Relaxed surfaces of Ag2BeSiS4 (I-4)

Miller indices refer to the conventional cell with roughly a = 5.6 Å, c = 9.8 Å. A slab's termination, or an adsorbate's site, needn't be the most stable one. Unless it was free, the lattice is the bulk crystal's, which may come from another functional.

A (100) slab with H added as an adsorbate (6 Ag, 3 Be, 1 H, 12 S and 3 Si atoms, net moment 1 μB), relaxed in r2SCAN with the first 14 atoms held:
25
Lattice="5.6281 0 0 0 9.6511 0 0 0 22.8428" pbc="T T F"
S 4.628 3.585 5.853
S 1.339 1.078 6.323
Si 5.608 2.427 7.201
Ag 2.975 4.195 7.497
Be 2.48 0.401 7.783
Ag 4.986 8.113 7.918
S 4.267 1.061 8.4
S 1.822 8.305 8.648
S 1.004 3.57 8.79
S 4.217 5.991 9.066
Ag 0 0.005 10.171
Ag 2.814 2.399 10.171
Be 0 4.82 10.171
Si 2.814 7.143 10.171
S 1.368 6.021 11.275
S 4.54 3.625 11.563
S 3.853 8.36 11.581
S 1.372 1.207 11.829
Ag 2.474 4.214 12.766
Ag 0.512 8.148 12.776
Be 2.719 9.611 12.92
Si 5.501 2.278 13.018
H 1.914 8.691 13.771
S 4.186 0.987 13.996
S 0.812 3.578 14.363

A (100) slab with H added as an adsorbate (6 Ag, 3 Be, 1 H, 12 S and 3 Si atoms, net moment 1 μB), relaxed in r2SCAN with the first 14 atoms held:
25
Lattice="5.6281 0 0 0 9.6511 0 0 0 22.8428" pbc="T T F"
S 4.628 3.585 5.853
S 1.339 1.078 6.323
Si 5.608 2.427 7.201
Ag 2.975 4.195 7.497
Be 2.48 0.401 7.783
Ag 4.986 8.113 7.918
S 4.267 1.061 8.4
S 1.822 8.305 8.648
S 1.004 3.57 8.79
S 4.217 5.991 9.066
Ag 0 0.005 10.171
Ag 2.814 2.399 10.171
Be 0 4.82 10.171
Si 2.814 7.143 10.171
S 1.321 6.068 11.261
S 4.593 3.612 11.648
S 3.896 8.3 11.608
S 1.398 1.152 11.847
Ag 2.466 4.345 12.648
Be 2.828 9.6 12.819
Ag 0.817 8.148 12.932
Si 5.505 2.18 12.972
S 4.16 0.981 14.035
S 0.973 3.399 14.434
H 1.804 2.391 14.791

A (100) slab with H added as an adsorbate (6 Ag, 3 Be, 1 H, 12 S and 3 Si atoms, net moment 1 μB), relaxed in r2SCAN with the first 14 atoms held:
25
Lattice="5.6281 0 0 0 9.6511 0 0 0 22.8428" pbc="T T F"
S 4.628 3.585 5.853
S 1.339 1.078 6.323
Si 5.608 2.427 7.201
Ag 2.975 4.195 7.497
Be 2.48 0.401 7.783
Ag 4.986 8.113 7.918
S 4.267 1.061 8.4
S 1.822 8.305 8.648
S 1.004 3.57 8.79
S 4.217 5.991 9.066
Ag 0 0.005 10.171
Ag 2.814 2.399 10.171
Be 0 4.82 10.171
Si 2.814 7.143 10.171
S 1.436 5.954 11.267
S 4.6 3.586 11.556
S 3.791 8.328 11.69
S 1.359 1.086 11.928
Ag 0.588 8.024 12.404
Be 3.139 0.422 12.558
Si 0.025 2.436 13.121
Ag 2.833 4.333 13.151
S 4.28 1.109 14.013
H 3.441 5.535 14.175
S 0.976 3.584 14.508

A (100) slab (6 Ag, 3 Be, 12 S and 3 Si atoms), relaxed in r2SCAN with the first 14 atoms held:
24
Lattice="5.6281 0 0 0 9.6511 0 0 0 22.8428" pbc="T T F"
S 4.628 3.585 5.853
S 1.339 1.078 6.323
Si 5.608 2.427 7.201
Ag 2.975 4.195 7.497
Be 2.48 0.401 7.783
Ag 4.986 8.113 7.918
S 4.267 1.061 8.4
S 1.822 8.305 8.648
S 1.004 3.57 8.79
S 4.217 5.991 9.066
Ag 0 0.005 10.171
Ag 2.814 2.399 10.171
Be 0 4.82 10.171
Si 2.814 7.143 10.171
S 1.413 5.989 11.278
S 4.624 3.568 11.552
S 3.807 8.308 11.692
S 1.363 1.061 11.944
Ag 0.642 8.112 12.42
Be 3.151 0.401 12.56
Ag 2.657 4.191 12.85
Si 0.023 2.429 13.143
S 4.292 1.078 14.019
S 0.999 3.59 14.491

A (100) slab with H added as an adsorbate (6 Ag, 3 Be, 1 H, 12 S and 3 Si atoms, net moment 1 μB), relaxed in HSE06+D4 with the first 14 atoms held:
25
Lattice="5.6281 0 0 0 9.6511 0 0 0 22.8428" pbc="T T F"
S 4.628 3.585 5.853
S 1.339 1.078 6.323
Si 5.608 2.427 7.201
Ag 2.975 4.195 7.497
Be 2.48 0.401 7.783
Ag 4.986 8.113 7.918
S 4.267 1.061 8.4
S 1.822 8.305 8.648
S 1.004 3.57 8.79
S 4.217 5.991 9.066
Ag 0 0.005 10.171
Ag 2.814 2.399 10.171
Be 0 4.82 10.171
Si 2.814 7.143 10.171
S 1.347 6.027 11.246
S 4.559 3.642 11.582
S 3.832 8.366 11.576
S 1.382 1.183 11.808
Ag 2.448 4.268 12.681
Ag 0.507 8.027 12.762
Si 5.466 2.18 12.916
Be 2.678 9.557 12.906
H 1.875 8.697 13.782
S 4.131 0.999 13.966
S 0.777 3.562 14.252
